Relaxed structures from a DFT study of the reaction GeCl2(g) + Cl* → GeCl3* (insertion in a surface bond) at a surface Ge atom next to Si on Cl-covered Si(001)-2×1

They can include metastable forms, forms that only their symmetry keeps from distorting, and reference structures, such as a clean host or a free molecule. Many lattices were held, and may come from another functional. Learned potentials proposed many of the starting structures, and made any amorphous part.

A slab (18 Cl, 2 Ge, 32 H and 111 Si atoms), relaxed in r2SCAN+rVV10 with the first 64 atoms held:
163
Lattice="15.3748 0 0 0 15.3748 0 0 0 27.5" pbc="T T F"
H 1.922 0.789 6
H 5.766 0.789 6
H 9.609 0.789 6
H 13.453 0.789 6
H 1.922 3.055 6
H 5.766 3.055 6
H 9.609 3.055 6
H 13.453 3.055 6
H 1.922 4.633 6
H 5.766 4.633 6
H 9.609 4.633 6
H 13.453 4.633 6
H 1.922 6.899 6
H 5.766 6.899 6
H 9.609 6.899 6
H 13.453 6.899 6
H 1.922 8.476 6
H 5.766 8.476 6
H 9.609 8.476 6
H 13.453 8.476 6
H 1.922 10.742 6
H 5.766 10.742 6
H 9.609 10.742 6
H 13.453 10.742 6
H 1.922 12.32 6
H 5.766 12.32 6
H 9.609 12.32 6
H 13.453 12.32 6
H 1.922 14.586 6
H 5.766 14.586 6
H 9.609 14.586 6
H 13.453 14.586 6
Si 1.922 1.922 6.968
Si 5.766 1.922 6.968
Si 9.609 1.922 6.968
Si 13.453 1.922 6.968
Si 1.922 5.766 6.968
Si 5.766 5.766 6.968
Si 9.609 5.766 6.968
Si 13.453 5.766 6.968
Si 1.922 9.609 6.968
Si 5.766 9.609 6.968
Si 9.609 9.609 6.968
Si 13.453 9.609 6.968
Si 1.922 13.453 6.968
Si 5.766 13.453 6.968
Si 9.609 13.453 6.968
Si 13.453 13.453 6.968
Si 0 1.922 8.327
Si 3.844 1.922 8.327
Si 7.687 1.922 8.327
Si 11.531 1.922 8.327
Si 0 5.766 8.327
Si 3.844 5.766 8.327
Si 7.687 5.766 8.327
Si 11.531 5.766 8.327
Si 0 9.609 8.327
Si 3.844 9.609 8.327
Si 7.687 9.609 8.327
Si 11.531 9.609 8.327
Si 0 13.453 8.327
Si 3.844 13.453 8.327
Si 7.687 13.453 8.327
Si 11.531 13.453 8.327
Si 3.873 0 9.683
Si 7.657 0 9.683
Si 11.563 0 9.683
Si 15.344 0 9.684
Si 3.873 3.843 9.682
Si 7.658 3.843 9.683
Si 11.564 3.843 9.681
Si 15.347 3.843 9.682
Si 3.873 7.687 9.684
Si 7.657 7.688 9.683
Si 11.561 7.688 9.685
Si 15.344 7.688 9.683
Si 3.872 11.532 9.682
Si 7.657 11.531 9.683
Si 11.563 11.531 9.682
Si 15.346 11.532 9.682
Si 1.922 -0.001 10.962
Si 9.61 0.003 10.96
Si 1.922 3.844 10.964
Si 9.612 3.84 10.959
Si 1.921 7.688 10.963
Si 9.607 7.688 10.964
Si 1.922 11.531 10.963
Si 9.612 11.534 10.96
Si 5.765 0.001 11.116
Si 13.453 0.001 11.118
Si 5.764 3.84 11.114
Si 13.456 3.842 11.114
Si 5.766 7.688 11.117
Si 13.453 7.688 11.119
Si 5.763 11.535 11.114
Si 13.455 11.534 11.115
Si 1.923 1.921 12.283
Si 9.611 1.922 12.285
Si 1.922 5.766 12.285
Si 9.61 5.761 12.279
Si 1.92 9.609 12.285
Si 9.61 9.613 12.283
Si 1.923 13.452 12.285
Si 9.611 13.456 12.281
Si 5.765 1.921 12.515
Si 13.454 1.923 12.515
Si 5.758 5.762 12.509
Si 13.459 5.762 12.51
Si 5.755 9.613 12.509
Si 13.457 9.614 12.512
Si 5.762 13.455 12.514
Si 13.454 13.453 12.514
Si 7.774 5.723 13.749
Si 0.095 1.923 13.764
Si 3.75 1.92 13.764
Si 7.781 1.919 13.764
Si 11.44 1.923 13.765
Si 0.095 5.765 13.768
Si 3.749 5.766 13.766
Si 11.443 5.754 13.755
Si 0.094 9.61 13.768
Si 3.746 9.61 13.767
Si 11.443 9.622 13.762
Si 7.77 9.654 13.75
Si 0.094 13.453 13.764
Si 3.749 13.452 13.769
Si 7.78 13.466 13.757
Si 11.438 13.457 13.764
Si 0.711 0.001 14.976
Si 3.13 0 14.98
Si 8.401 0.003 14.977
Si 10.819 0.002 14.979
Si 0.715 3.843 14.98
Si 3.134 3.843 14.977
Si 8.402 3.829 14.987
Si 10.821 3.841 14.984
Si 0.716 7.688 14.981
Si 3.135 7.688 14.982
Ge 8.431 7.689 14.951
Si 10.893 7.685 14.977
Si 0.712 11.533 14.98
Si 3.131 11.531 14.984
Si 10.815 11.539 14.98
Si 8.395 11.555 14.976
Cl 0.002 0.004 16.905
Cl 3.826 0 16.913
Cl 7.696 0.002 16.907
Cl 11.52 0.004 16.911
Cl 0.013 3.844 16.911
Cl 3.85 3.843 16.903
Cl 7.7 3.855 16.914
Cl 11.522 3.854 16.913
Cl 0.031 7.688 16.918
Cl 3.836 7.694 16.912
Cl 11.634 7.658 16.889
Cl 0.005 11.536 16.91
Cl 3.831 11.522 16.915
Cl 7.659 11.542 16.895
Cl 11.521 11.542 16.912
Cl 7.62 7.645 16.995
Ge 9.123 9.047 19.031
Cl 9.58 7.129 20.022
Cl 7.177 9.498 19.972

A slab (18 Cl, 2 Ge, 32 H and 111 Si atoms), relaxed in r2SCAN+rVV10 with the first 64 atoms held:
163
Lattice="15.3748 0 0 0 15.3748 0 0 0 27.5" pbc="T T F"
H 1.922 0.789 6
H 5.766 0.789 6
H 9.609 0.789 6
H 13.453 0.789 6
H 1.922 3.055 6
H 5.766 3.055 6
H 9.609 3.055 6
H 13.453 3.055 6
H 1.922 4.633 6
H 5.766 4.633 6
H 9.609 4.633 6
H 13.453 4.633 6
H 1.922 6.899 6
H 5.766 6.899 6
H 9.609 6.899 6
H 13.453 6.899 6
H 1.922 8.476 6
H 5.766 8.476 6
H 9.609 8.476 6
H 13.453 8.476 6
H 1.922 10.742 6
H 5.766 10.742 6
H 9.609 10.742 6
H 13.453 10.742 6
H 1.922 12.32 6
H 5.766 12.32 6
H 9.609 12.32 6
H 13.453 12.32 6
H 1.922 14.586 6
H 5.766 14.586 6
H 9.609 14.586 6
H 13.453 14.586 6
Si 1.922 1.922 6.968
Si 5.766 1.922 6.968
Si 9.609 1.922 6.968
Si 13.453 1.922 6.968
Si 1.922 5.766 6.968
Si 5.766 5.766 6.968
Si 9.609 5.766 6.968
Si 13.453 5.766 6.968
Si 1.922 9.609 6.968
Si 5.766 9.609 6.968
Si 9.609 9.609 6.968
Si 13.453 9.609 6.968
Si 1.922 13.453 6.968
Si 5.766 13.453 6.968
Si 9.609 13.453 6.968
Si 13.453 13.453 6.968
Si 0 1.922 8.327
Si 3.844 1.922 8.327
Si 7.687 1.922 8.327
Si 11.531 1.922 8.327
Si 0 5.766 8.327
Si 3.844 5.766 8.327
Si 7.687 5.766 8.327
Si 11.531 5.766 8.327
Si 0 9.609 8.327
Si 3.844 9.609 8.327
Si 7.687 9.609 8.327
Si 11.531 9.609 8.327
Si 0 13.453 8.327
Si 3.844 13.453 8.327
Si 7.687 13.453 8.327
Si 11.531 13.453 8.327
Si 3.874 0 9.679
Si 7.656 0.001 9.678
Si 15.349 0 9.677
Si 3.879 3.846 9.689
Si 7.653 3.847 9.691
Si 11.558 3.843 9.679
Si 15.354 3.846 9.686
Si 3.877 7.686 9.693
Si 7.65 7.684 9.691
Si 11.547 7.686 9.689
Si 15.35 7.685 9.684
Si 3.875 11.53 9.682
Si 7.653 11.53 9.682
Si 11.559 11.531 9.676
Si 15.344 11.533 9.676
Si 11.571 15.373 9.671
Si 9.619 15.37 10.937
Si 1.923 0.003 10.957
Si 9.61 3.843 10.965
Si 1.932 3.854 10.975
Si 1.926 7.683 10.974
Si 9.593 7.674 10.982
Si 1.92 11.536 10.954
Si 9.608 11.523 10.954
Si 5.763 0.005 11.111
Si 13.451 3.836 11.102
Si 5.763 3.86 11.14
Si 5.766 7.675 11.144
Si 13.45 7.691 11.102
Si 5.763 11.525 11.121
Si 13.45 11.542 11.1
Si 13.46 15.371 11.103
Si 1.924 1.922 12.28
Si 9.623 1.907 12.26
Si 9.587 5.749 12.314
Si 1.945 5.769 12.317
Si 1.913 9.618 12.275
Si 9.591 9.609 12.288
Si 1.921 13.455 12.276
Si 9.621 13.454 12.256
Si 5.763 1.925 12.513
Si 13.458 1.912 12.495
Si 13.444 5.762 12.481
Si 5.754 9.604 12.532
Si 13.446 9.623 12.483
Si 5.762 13.456 12.502
Si 13.461 13.457 12.504
Si 5.759 5.768 12.582
Si 7.796 1.906 13.729
Si 11.451 1.91 13.742
Si 0.068 5.757 13.731
Si 0.072 9.632 13.739
Si 11.441 9.626 13.736
Si 7.79 13.468 13.721
Si 11.445 13.465 13.742
Si 0.087 1.914 13.751
Si 3.746 1.926 13.767
Si 7.784 5.728 13.844
Si 11.449 5.764 13.751
Si 3.728 9.613 13.77
Si 7.772 9.648 13.788
Si 0.096 13.454 13.762
Si 3.748 13.459 13.753
Si 3.744 5.783 13.865
Si 0.625 7.69 14.929
Si 0.712 0.001 14.973
Si 3.131 0 14.973
Si 10.819 0.001 14.967
Si 0.669 3.844 14.959
Si 3.082 3.822 15.002
Si 8.462 3.767 14.991
Si 10.868 3.835 14.955
Si 3.025 7.733 15.011
Ge 8.458 7.713 15.031
Si 10.91 7.703 14.976
Si 0.713 11.533 14.978
Si 3.134 11.543 14.973
Si 10.836 11.546 14.95
Si 8.423 11.58 14.957
Si 8.401 15.367 14.955
Cl 15.248 7.679 16.841
Cl 0.008 0 16.905
Cl 11.522 -0.001 16.899
Cl 7.961 3.409 16.949
Cl 11.584 3.844 16.882
Cl 15.331 3.848 16.887
Cl 5.941 5.962 16.894
Cl 11.711 7.746 16.863
Cl 0.017 11.523 16.913
Cl 11.54 11.542 16.882
Cl 3.881 11.572 16.889
Cl 7.79 11.674 16.904
Cl 7.66 15.293 16.87
Cl 3.836 15.352 16.904
Cl 3.632 3.68 16.978
Cl 3.386 7.967 17.018
Ge 7.535 7.372 17.27
Cl 6.611 8.927 18.406
Cl 8.91 6.421 18.605

A slab (18 Cl, 2 Ge, 32 H and 111 Si atoms), relaxed in r2SCAN+rVV10 with the first 64 atoms held:
163
Lattice="15.3748 0 0 0 15.3748 0 0 0 27.5" pbc="T T F"
H 1.922 0.789 6
H 5.766 0.789 6
H 9.609 0.789 6
H 13.453 0.789 6
H 1.922 3.055 6
H 5.766 3.055 6
H 9.609 3.055 6
H 13.453 3.055 6
H 1.922 4.633 6
H 5.766 4.633 6
H 9.609 4.633 6
H 13.453 4.633 6
H 1.922 6.899 6
H 5.766 6.899 6
H 9.609 6.899 6
H 13.453 6.899 6
H 1.922 8.476 6
H 5.766 8.476 6
H 9.609 8.476 6
H 13.453 8.476 6
H 1.922 10.742 6
H 5.766 10.742 6
H 9.609 10.742 6
H 13.453 10.742 6
H 1.922 12.32 6
H 5.766 12.32 6
H 9.609 12.32 6
H 13.453 12.32 6
H 1.922 14.586 6
H 5.766 14.586 6
H 9.609 14.586 6
H 13.453 14.586 6
Si 1.922 1.922 6.968
Si 5.766 1.922 6.968
Si 9.609 1.922 6.968
Si 13.453 1.922 6.968
Si 1.922 5.766 6.968
Si 5.766 5.766 6.968
Si 9.609 5.766 6.968
Si 13.453 5.766 6.968
Si 1.922 9.609 6.968
Si 5.766 9.609 6.968
Si 9.609 9.609 6.968
Si 13.453 9.609 6.968
Si 1.922 13.453 6.968
Si 5.766 13.453 6.968
Si 9.609 13.453 6.968
Si 13.453 13.453 6.968
Si 0 1.922 8.327
Si 3.844 1.922 8.327
Si 7.687 1.922 8.327
Si 11.531 1.922 8.327
Si 0 5.766 8.327
Si 3.844 5.766 8.327
Si 7.687 5.766 8.327
Si 11.531 5.766 8.327
Si 0 9.609 8.327
Si 3.844 9.609 8.327
Si 7.687 9.609 8.327
Si 11.531 9.609 8.327
Si 0 13.453 8.327
Si 3.844 13.453 8.327
Si 7.687 13.453 8.327
Si 11.531 13.453 8.327
Si 3.873 0 9.683
Si 7.656 0 9.683
Si 11.563 0 9.683
Si 15.344 0 9.684
Si 3.872 3.843 9.681
Si 7.657 3.844 9.684
Si 11.564 3.843 9.682
Si 15.345 3.843 9.683
Si 3.874 7.687 9.683
Si 7.657 7.687 9.683
Si 11.561 7.687 9.685
Si 15.344 7.687 9.684
Si 3.872 11.532 9.681
Si 7.656 11.531 9.683
Si 11.563 11.532 9.681
Si 15.345 11.531 9.683
Si 1.921 -0.001 10.963
Si 9.61 -0.001 10.959
Si 1.922 3.842 10.962
Si 9.613 3.841 10.96
Si 1.922 7.686 10.963
Si 9.608 7.688 10.965
Si 1.922 11.53 10.963
Si 9.611 11.535 10.958
Si 5.764 -0.001 11.116
Si 13.453 0 11.118
Si 5.763 3.839 11.113
Si 13.454 3.841 11.116
Si 5.766 7.688 11.117
Si 13.453 7.686 11.119
Si 5.762 11.535 11.114
Si 13.454 11.533 11.115
Si 1.922 1.921 12.284
Si 9.611 1.92 12.281
Si 1.921 5.764 12.282
Si 9.611 5.762 12.284
Si 1.922 9.608 12.284
Si 9.611 9.615 12.28
Si 1.921 13.452 12.284
Si 9.608 13.454 12.284
Si 5.761 1.92 12.512
Si 13.454 1.921 12.515
Si 5.754 5.761 12.507
Si 13.456 5.762 12.514
Si 5.754 9.614 12.509
Si 13.456 9.611 12.511
Si 5.761 13.454 12.515
Si 13.452 13.453 12.514
Si 7.769 5.719 13.745
Si 7.771 9.656 13.744
Si 0.094 1.922 13.765
Si 3.749 1.92 13.766
Si 7.78 1.911 13.755
Si 11.438 1.919 13.764
Si 0.095 5.763 13.765
Si 3.746 5.764 13.765
Si 11.442 5.756 13.767
Si 0.094 9.609 13.763
Si 3.746 9.609 13.769
Si 11.441 9.62 13.761
Si 0.092 13.451 13.764
Si 3.747 13.452 13.767
Si 7.778 13.458 13.763
Si 11.437 13.454 13.763
Ge 8.418 7.687 14.941
Si 3.128 -0.001 14.98
Si 8.398 -0.001 14.975
Si 10.816 -0.001 14.978
Si 0.715 3.842 14.979
Si 3.134 3.842 14.98
Si 8.396 3.821 14.975
Si 10.816 3.837 14.981
Si 0.712 7.686 14.975
Si 3.131 7.685 14.982
Si 10.879 7.69 14.983
Si 0.71 11.53 14.978
Si 3.13 11.531 14.981
Si 8.401 11.548 14.985
Si 10.819 11.536 14.982
Si 0.709 15.373 14.976
Cl 7.682 0.007 16.901
Cl 0.008 3.843 16.91
Cl 3.85 3.848 16.905
Cl 7.662 3.835 16.895
Cl 11.518 3.844 16.914
Cl 3.832 7.675 16.911
Cl 11.572 7.713 16.914
Cl 15.372 7.684 16.903
Cl 0.004 11.523 16.908
Cl 3.832 11.529 16.912
Cl 7.695 11.527 16.911
Cl 11.529 11.526 16.909
Cl 3.827 15.371 16.913
Cl 11.521 15.373 16.909
Cl 15.368 15.369 16.903
Cl 7.576 7.734 16.97
Ge 8.971 6.364 19.085
Cl 6.968 5.944 19.922
Cl 9.388 8.297 20.064
